Relaxed surfaces of SrIr (Cmcm)

Miller indices refer to the conventional cell with roughly a = 4.8 Å, b = 10.4 Å, c = 4.6 Å. A slab's termination, or an adsorbate's site, needn't be the most stable one. Unless it was free, the lattice is the bulk crystal's, which may come from another functional.

A (010) slab (4 Ir and 4 Sr atoms), relaxed in RPBE:
8
Lattice="4.5742 0 0 0 4.8676 0 0 0 23.7367" pbc="T T F"
Sr 1.144 0 7.703
Ir 3.431 2.434 8.827
Ir 1.144 2.434 9.628
Sr 3.431 0 10.761
Sr 1.144 2.434 12.976
Ir 3.431 0 14.109
Ir 1.144 0 14.91
Sr 3.431 2.434 16.034

A (010) slab with H added as an adsorbate (1 H, 8 Ir and 8 Sr atoms), relaxed in RPBE with the first 8 atoms held:
17
Lattice="4.5742 4.8676 0 -4.5742 4.8676 0 0 0 23.7367" pbc="T T F"
Sr -3.431 4.868 6.453
Sr 1.144 4.868 6.453
Ir -1.144 2.434 7.577
Ir -1.144 7.301 7.577
Ir 1.144 2.434 8.378
Ir 1.144 7.301 8.378
Sr -1.144 4.868 9.511
Sr 3.431 4.868 9.511
Sr 1.146 2.457 11.705
Sr 1.146 7.278 11.705
Ir -1.158 4.868 12.865
Ir 3.439 4.868 12.86
Ir -3.433 4.868 13.723
Ir 1.141 4.868 13.651
Sr -1.142 2.43 14.773
Sr -1.142 7.305 14.773
H -3.418 4.868 15.372

A (010) slab with S added as an adsorbate (8 Ir, 1 S and 8 Sr atoms), relaxed in RPBE with the first 8 atoms held:
17
Lattice="4.5742 4.8676 0 -4.5742 4.8676 0 0 0 23.7367" pbc="T T F"
Sr -3.431 4.868 6.453
Sr 1.144 4.868 6.453
Ir -1.144 2.434 7.577
Ir -1.144 7.301 7.577
Ir 1.144 2.434 8.378
Ir 1.144 7.301 8.378
Sr -1.144 4.868 9.511
Sr 3.431 4.868 9.511
Sr 1.143 2.46 11.732
Sr 1.144 7.27 11.699
Ir -1.157 4.861 12.828
Ir 3.444 4.861 12.829
Ir 1.144 4.854 13.624
Ir -3.43 4.796 13.685
Sr -1.221 2.408 14.902
Sr -1.066 7.275 14.902
S -3.431 4.345 15.958

A (010) slab with S added as an adsorbate (8 Ir, 1 S and 8 Sr atoms), relaxed in RPBE with the first 8 atoms held:
17
Lattice="4.5742 4.8676 0 -4.5742 4.8676 0 0 0 23.7367" pbc="T T F"
Sr -3.431 4.868 6.453
Sr 1.144 4.868 6.453
Ir -1.144 2.434 7.577
Ir -1.144 7.301 7.577
Ir 1.144 2.434 8.378
Ir 1.144 7.301 8.378
Sr -1.144 4.868 9.511
Sr 3.431 4.868 9.511
Sr 1.146 2.474 11.715
Sr 1.146 7.261 11.715
Ir -1.138 4.868 12.826
Ir 3.439 4.868 12.813
Ir -3.426 4.868 13.638
Ir 1.153 4.868 13.652
Sr -1.14 2.421 14.911
Sr -1.14 7.314 14.911
S -3.453 4.868 15.942

A (010) slab (6 Ir and 6 Sr atoms), relaxed in r2SCAN+rVV10:
12
Lattice="4.5097 0 0 0 4.7674 0 0 0 28.632" pbc="T T F"
Sr 1.127 0 7.683
Ir 3.382 2.384 8.813
Ir 1.127 2.384 9.598
Sr 3.382 0 10.696
Sr 1.127 2.384 12.814
Ir 3.382 0 13.922
Ir 1.127 0 14.71
Sr 3.382 2.384 15.818
Sr 1.127 0 17.936
Ir 3.382 2.384 19.034
Ir 1.127 2.384 19.819
Sr 3.382 0 20.949

A (110) slab (8 Ir and 8 Sr atoms), relaxed in r2SCAN+rVV10:
16
Lattice="4.5097 0 0 0 5.6435 0 0 0 31.4174" pbc="T T F"
Sr 1.127 4.385 7.797
Ir 1.127 1.418 9.096
Ir 3.382 0.645 9.345
Sr 3.382 3.378 10.78
Sr 1.127 0.65 11.983
Ir 1.127 3.369 13.393
Ir 3.382 2.656 13.73
Sr 3.382 5.386 15.064
Sr 1.127 2.668 16.353
Ir 1.127 5.399 17.688
Ir 3.382 4.686 18.025
Sr 3.382 1.761 19.435
Sr 1.127 4.676 20.637
Ir 1.127 1.766 22.072
Ir 3.382 0.993 22.321
Sr 3.382 3.669 23.621

A (111) slab (10 Ir and 10 Sr atoms), relaxed in r2SCAN+rVV10:
20
Lattice="5.6435 0 0 2.0136 6.2459 0 0 0 29.1995" pbc="T T F"
Ir 5.052 0.757 7.912
Sr 1.275 3.639 8.034
Sr 4.265 6.203 8.7
Ir 4.226 2.686 9.059
Ir 4.918 4.117 10.801
Sr 5.002 0.582 11.096
Sr 2.246 3.12 11.795
Ir 4.287 5.96 12.159
Ir 3.015 1.095 13.96
Sr 4.975 3.896 14.286
Sr 0.271 0.16 14.914
Ir 2.231 2.96 15.239
Ir 2.973 4.341 17.04
Sr 3 0.935 17.405
Sr 5.888 3.473 18.103
Ir 2.342 6.184 18.398
Ir 1.02 1.37 20.141
Sr 2.995 4.099 20.499
Sr 3.972 0.416 21.165
Ir 5.838 3.299 21.287

A (001) slab (6 Ir and 6 Sr atoms), relaxed in r2SCAN+rVV10:
12
Lattice="4.7674 0 0 2.3837 5.1154 0 0 0 26.6742" pbc="T T F"
Sr 2.384 3.832 7.572
Ir 2.384 0.597 7.782
Sr 4.767 1.601 9.858
Ir 4.767 4.796 9.965
Ir 2.384 0.395 12.219
Sr 2.384 3.637 12.158
Sr 4.767 1.478 14.516
Ir 4.767 4.721 14.455
Ir 2.384 0.319 16.709
Sr 2.384 3.514 16.816
Ir 4.767 4.519 18.893
Sr 4.767 1.284 19.102

A (331) slab (16 Ir and 16 Sr atoms), relaxed in r2SCAN+rVV10:
32
Lattice="5.6435 0 0 2.0136 14.2024 0 0 0 27.2277" pbc="T T F"
Sr 1.142 0.833 7.891
Ir 7.116 12.505 8.934
Ir 4.1 0.477 9.13
Sr 1.17 5.136 9.127
Ir 4.801 2.606 9.879
Sr 4.311 12.037 9.983
Ir 4.117 4.828 10.378
Sr 1.374 9.475 10.433
Sr 2.178 2.103 11.32
Ir 5.007 6.848 11.305
Ir 4.304 9.092 11.73
Sr 7.021 13.762 11.823
Sr 2.249 6.437 12.694
Ir 5.061 11.099 12.77
Sr 4.926 3.892 13.12
Ir 4.303 13.339 13.133
Ir 2.956 1.215 14.094
Sr 2.334 10.662 14.107
Ir 2.199 3.455 14.458
Sr 5.01 8.117 14.533
Sr 0.239 0.792 15.405
Ir 2.956 5.462 15.497
Ir 2.253 7.706 15.923
Sr 5.082 12.451 15.908
Sr 5.886 5.079 16.795
Ir 3.143 9.726 16.85
Sr 2.948 2.517 17.245
Ir 2.459 11.948 17.348
Sr 6.09 9.417 18.101
Ir 3.16 14.077 18.098
Ir 5.787 2.049 18.294
Sr 6.118 13.721 19.337

A (132) slab (14 Ir and 14 Sr atoms), relaxed in r2SCAN+rVV10:
28
Lattice="7.224 0 0 1.2627 8.7012 0 0 0 26.303" pbc="T T F"
Sr 5.51 3.005 7.905
Ir 5.201 5.803 7.907
Sr 1.882 4.622 8.166
Ir 1.055 1.702 8.366
Ir 3.099 1.839 9.605
Sr 3.758 7.646 9.601
Sr 7.318 8.588 9.731
Ir 6.584 5.6 9.827
Ir 1.373 5.941 11.046
Sr 0.771 2.895 11.269
Sr 4.333 4.201 11.438
Ir 4.037 1.153 11.662
Sr 6.515 7.018 13.007
Ir 5.944 1.292 13.076
Ir 2.171 5.366 13.227
Sr 2.862 8.342 13.296
Ir 4.078 5.506 14.641
Sr 3.782 2.457 14.865
Sr 7.344 3.764 15.034
Ir 6.741 0.717 15.257
Ir 1.531 1.059 16.476
Sr 2.06 6.771 16.572
Ir 5.016 4.819 16.698
Sr 5.619 7.713 16.702
Ir 7.06 4.957 17.937
Sr 6.233 2.037 18.137
Ir 2.914 0.855 18.396
Sr 2.605 3.653 18.398

A (121) slab (16 Ir and 16 Sr atoms), relaxed in r2SCAN+rVV10:
32
Lattice="6.5624 0 0 -0.3643 12.1492 0 0 0 26.0095" pbc="T T F"
Ir 4.428 3.42 7.893
Sr 5.896 0.906 8.087
Sr 0.851 4.329 8.287
Ir 2.7 2.119 8.901
Ir 2.558 8.469 9.328
Sr 4.1 5.888 9.574
Sr 5.797 9.197 9.68
Ir 0.985 6.86 10.131
Ir 1.046 1.585 10.482
Sr 2.485 11.294 10.58
Sr 4.569 2.555 11.11
Ir 5.746 12.016 11.18
Ir 5.953 6.64 11.859
Sr 1.251 4.297 12.268
Sr 2.723 7.776 12.408
Ir 4.397 5.221 12.954
Ir 4.261 11.901 13.056
Sr 5.935 9.346 13.601
Sr 1.209 0.675 13.741
Ir 2.706 10.481 14.151
Ir 2.912 5.105 14.83
Sr 4.454 2.417 14.899
Sr 6.174 5.827 15.43
Ir 1.415 3.387 15.527
Ir 1.111 10.261 15.878
Sr 2.862 7.924 16.329
Sr 4.558 11.233 16.435
Ir 6.1 8.652 16.681
Ir 6.322 2.853 17.108
Sr 1.61 0.643 17.723
Sr 3.126 4.066 17.923
Ir 4.594 1.552 18.117

A (221) slab (14 Ir and 14 Sr atoms), relaxed in r2SCAN+rVV10:
28
Lattice="5.6435 0 0 2.0136 10.0011 0 0 0 28.8709" pbc="T T F"
Sr 1.118 0.635 7.861
Ir 7.096 8.008 8.581
Ir 4.071 0.132 9.062
Sr 1.315 4.781 9.584
Sr 4.284 7.412 9.555
Ir 4.835 2.131 10.062
Ir 4.233 4.291 10.844
Sr 2.205 1.466 11.447
Sr 7.015 8.893 11.613
Ir 5.044 6.103 12.174
Ir 4.3 8.275 12.866
Sr 2.284 5.551 13.35
Sr 4.97 2.947 13.488
Ir 2.991 0.18 14.115
Ir 2.255 2.353 14.756
Sr 2.29 9.587 15.383
Sr 4.976 6.982 15.521
Ir 2.959 4.259 16.005
Ir 2.216 6.43 16.696
Sr 5.888 3.641 17.258
Sr 3.041 1.067 17.424
Ir 3.027 8.243 18.027
Ir 0.412 0.401 18.809
Sr 2.975 5.121 19.316
Sr 5.945 7.753 19.287
Ir 1.175 2.401 19.809
Ir 5.807 4.526 20.29
Sr 4.128 1.897 21.009

A (130) slab (12 Ir and 12 Sr atoms), relaxed in r2SCAN+rVV10:
24
Lattice="4.5097 0 0 0 8.7924 0 0 0 29.9107" pbc="T T F"
Sr 1.127 3.227 7.827
Ir 1.127 6.073 7.928
Sr 3.382 8.517 8.15
Ir 3.382 5.556 8.52
Ir 1.127 1.179 10.339
Sr 1.127 6.92 10.716
Ir 3.382 0.709 11.002
Sr 3.382 3.733 10.985
Ir 1.127 4.992 13.292
Sr 1.127 1.952 13.356
Sr 3.382 7.586 13.723
Ir 3.382 4.535 13.935
Ir 1.127 0.107 15.976
Sr 1.127 5.849 16.188
Sr 3.382 2.691 16.555
Ir 3.382 8.443 16.619
Sr 1.127 0.909 18.925
Ir 1.127 3.934 18.909
Sr 3.382 6.515 19.194
Ir 3.382 3.464 19.571
Ir 1.127 7.879 21.391
Sr 1.127 4.918 21.761
Ir 3.382 7.362 21.983
Sr 3.382 1.416 22.083

A (223) slab (18 Ir and 18 Sr atoms), relaxed in r2SCAN+rVV10:
36
Lattice="5.6435 0 0 0.3974 15.7927 0 0 0 26.9321" pbc="T T F"
Ir 5.552 15.733 8.099
Sr 1.347 2.592 8.571
Sr 2.837 14.477 8.556
Ir 1.457 5.998 9.167
Ir 4.288 1.637 9.504
Sr 3.282 8.775 9.74
Sr 4.309 5.053 9.76
Ir 3.435 11.994 10.212
Ir 0.585 7.699 10.609
Sr 0.644 11.187 10.895
Sr 5.465 14.949 11.113
Ir 4.983 2.679 11.502
Ir 2.704 13.692 11.74
Sr 2.281 1.496 12.165
Sr 1.4 5.287 12.25
Ir 1.304 8.752 12.598
Ir 4.336 4.212 13.187
Sr 4.262 7.661 13.44
Sr 3.396 11.339 13.492
Ir 3.322 14.788 13.745
Ir 0.71 10.248 14.335
Sr 0.614 13.713 14.682
Sr 4.979 1.711 14.768
Ir 4.953 5.308 15.192
Ir 2.277 0.528 15.43
Sr 2.192 4.051 15.82
Sr 1.37 7.814 16.038
Ir 1.429 11.301 16.324
Ir 4.222 7.007 16.721
Sr 4.376 10.226 17.192
Sr 3.348 13.947 17.172
Ir 2.971 1.571 17.428
Ir 0.557 13.002 17.765
Sr 0.27 0.616 18.361
Sr 4.82 4.523 18.376
Ir 2.105 3.267 18.833

A (113) slab (16 Ir and 16 Sr atoms), relaxed in r2SCAN+rVV10:
32
Lattice="5.6435 0 0 0.3974 13.7258 0 0 0 27.0516" pbc="T T F"
Sr 1.677 13.353 7.876
Ir 4.547 12.284 8.209
Ir 1.43 2.688 9.033
Sr 5.254 9.475 9.042
Sr 4.26 1.675 9.434
Ir 2.553 8.316 9.721
Sr 3.22 5.396 10.224
Ir 5.357 12.585 10.417
Ir 0.596 3.951 10.887
Sr 2.629 11.319 10.945
Sr 1.365 1.209 11.892
Ir 3.341 8.583 11.94
Sr 0.603 7.301 12.221
Ir 4.7 13.646 12.423
Ir 1.27 4.503 13.068
Sr 4.249 3.229 13.546
Sr 5.421 10.86 13.505
Ir 2.757 9.587 13.984
Ir 4.971 0.444 14.628
Sr 3.424 6.788 14.831
Ir 0.686 5.506 15.111
Sr 2.662 12.88 15.16
Sr 1.398 2.771 16.107
Ir 3.431 10.138 16.165
Ir 4.314 1.505 16.634
Sr 0.807 8.694 16.827
Ir 1.474 5.773 17.331
Sr 5.411 12.414 17.618
Sr 4.417 4.614 18.01
Ir 2.598 11.401 18.018
Ir 5.124 1.805 18.843
Sr 2.351 0.737 19.176
